Relaxed point defects in ZnMg2O3 (Immm)

Each is one defect in a periodic cell, named by the atoms that it adds and removes. Nearby atoms may have rearranged, and its site needn't be the most stable one. Unless it was free, the lattice is the bulk crystal's, which may come from another functional.

One O vacancy (Mg32O47Zn16), relaxed in r2SCAN:
95
Lattice="5.9837 0 -8.4459 5.9837 0 8.4459 -5.9837 -8.9627 0" pbc="T T T"
O 0 -8.92 -6.334
Mg 1.554 -7.529 -6.334
O 2.978 -6.018 -6.334
Zn 4.452 -4.467 -6.334
O 2.994 -2.956 -6.334
Mg 4.481 -1.498 -6.334
Zn 0 -8.959 -4.219
O -1.48 -7.416 -4.237
O 1.48 -7.416 -4.237
Mg 2.987 -5.958 -4.226
O 1.492 -4.478 -4.195
O 4.485 -4.478 -4.225
Mg 2.977 -3.002 -4.247
Mg 5.984 -2.991 -4.231
O 4.486 -1.517 -4.226
O 7.481 -1.517 -4.226
Zn 2.982 -0.009 -4.218
Mg 0 -5.95 -4.12
O -2.992 -8.955 -2.111
O 0 -8.956 -2.112
O 2.992 -8.955 -2.111
Mg -1.499 -7.476 -2.097
Mg 1.499 -7.476 -2.097
Mg 4.485 -7.476 -2.126
O 0 -6.015 -2.081
O 2.992 -6.014 -2.111
O 5.984 -6.015 -2.142
Zn 1.506 -4.464 -2.094
Zn 4.478 -4.464 -2.129
O 0 -2.946 -2.102
O 2.992 -2.944 -2.111
O 5.984 -2.946 -2.121
Mg 1.496 -1.487 -2.107
Mg 4.487 -1.487 -2.115
Mg 7.48 -1.487 -2.115
Mg 5.984 -5.95 -0.103
O -4.503 -7.416 0.015
O -1.503 -7.434 0.006
O 1.503 -7.434 0.006
O 4.503 -7.416 0.015
Mg -2.997 -5.958 0.003
Mg 0 -5.961 0.014
Mg 2.997 -5.958 0.003
O -1.499 -4.478 0.002
O 1.499 -4.478 0.002
O 4.491 -4.478 -0.028
O 7.476 -4.478 -0.028
Mg 0 -2.991 0.008
Mg 3.006 -3.002 0.024
Mg 5.984 -2.988 0.004
Mg 8.961 -3.002 0.024
O 1.497 -1.517 0.003
O 4.488 -1.523 -0.007
O 7.48 -1.523 -0.007
O 10.47 -1.517 0.003
Zn 3.001 -0.009 -0.005
Zn 5.984 -0.003 0.007
Zn 8.966 -0.009 -0.005
O 0 -8.954 2.111
Mg -1.486 -7.478 2.111
Mg 1.486 -7.478 2.111
Mg 4.429 -7.529 2.111
O 0 -6 2.111
O 3.006 -6.018 2.111
Zn 4.708 -4.675 2.111
Zn 7.26 -4.675 2.111
Zn 1.532 -4.467 2.111
O 2.99 -2.956 2.111
O 0 -2.939 2.111
O 5.984 -2.899 2.111
Mg 1.503 -1.498 2.111
Mg 4.485 -1.507 2.111
Mg 7.482 -1.507 2.111
O 3 -0.01 2.111
O 8.968 -0.01 2.111
O -1.503 -7.434 4.217
O 1.503 -7.434 4.217
Mg 0 -5.961 4.209
Mg 2.997 -5.958 4.22
O 1.499 -4.478 4.221
Mg 3.006 -3.002 4.199
Mg 5.984 -2.988 4.219
O 4.488 -1.523 4.23
O 7.48 -1.523 4.23
Zn 3.001 -0.009 4.228
Zn 5.984 -0.003 4.216
O 4.491 -4.478 4.251
O 0 -8.956 6.335
Mg 1.499 -7.476 6.32
O 2.992 -6.014 6.334
Zn 1.506 -4.464 6.317
O 2.992 -2.944 6.334
Mg 4.487 -1.487 6.338
Zn 4.478 -4.464 6.352
Zn 0 -8.959 8.442
